Relaxed crystal structures

TaI3Br2 (Pmmn), relaxed in r2SCAN+D4:
{"group": "Pmmn", "origin": 2, "cell": {"a": 8.473, "b": 8.466, "c": 7.293}, "sites": [["Ta", "2a", 0.25, 0.25, 0.1642], ["I", "2a", 0.25, 0.25, 0.804], ["I", "4e", 0.25, -0.0234, 0.3409], ["Br", "4f", 0.5422, 0.25, 0.1694]]}

AuI2Br (P21/c), relaxed in r2SCAN+D4:
{"group": "P2_1/c", "cell": {"a": 6.882, "b": 12.304, "c": 7.705, "beta": 116.27}, "sites": [["Au", "4e", 0.0533, 0.0851, 0.2208], ["Br", "4e", 0.2672, 0.0054, 0.0523], ["I", "4e", 0.3796, 0.1822, 0.4967], ["I", "4e", 0.8023, 0.1502, 0.3764]]}

HgIBr (Cm), relaxed in r2SCAN+D4:
{"group": "Cm", "cell": {"a": 7.218, "b": 4.659, "c": 6.727, "beta": 98.58}, "sites": [["Hg", "2a", 0, 0, 0], ["Br", "2a", 0.7796, 0, 0.2515], ["I", "2a", 0.2306, 0, 0.7298]]}

HgIBr (P21), relaxed in r2SCAN+D4:
{"group": "P2_1", "cell": {"a": 8.288, "b": 4.317, "c": 6.214, "beta": 87.48}, "sites": [["Hg", "2a", 0.2384, 0, 0.0008], ["Br", "2a", 0.0952, 0.6488, 0.2597], ["I", "2a", 0.3938, 0.3648, 0.7246]]}

HgIBr (Pc), relaxed in r2SCAN+D4:
{"group": "Pc", "cell": {"a": 6.141, "b": 4.32, "c": 8.343, "beta": 93.3}, "sites": [["Hg", "2a", 0, 0.2538, 0], ["Br", "2a", 0.2606, 0.9053, 0.148], ["I", "2a", 0.7204, 0.6225, 0.8455]]}

HgIBr (Pca21), relaxed in r2SCAN+D4:
{"group": "Pca2_1", "cell": {"a": 8.42, "b": 4.318, "c": 12.102}, "sites": [["Hg", "4a", 0.8858, 0.2399, 0], ["Br", "4a", 0.0235, 0.8891, 0.1301], ["I", "4a", 0.738, 0.5974, 0.8584]]}
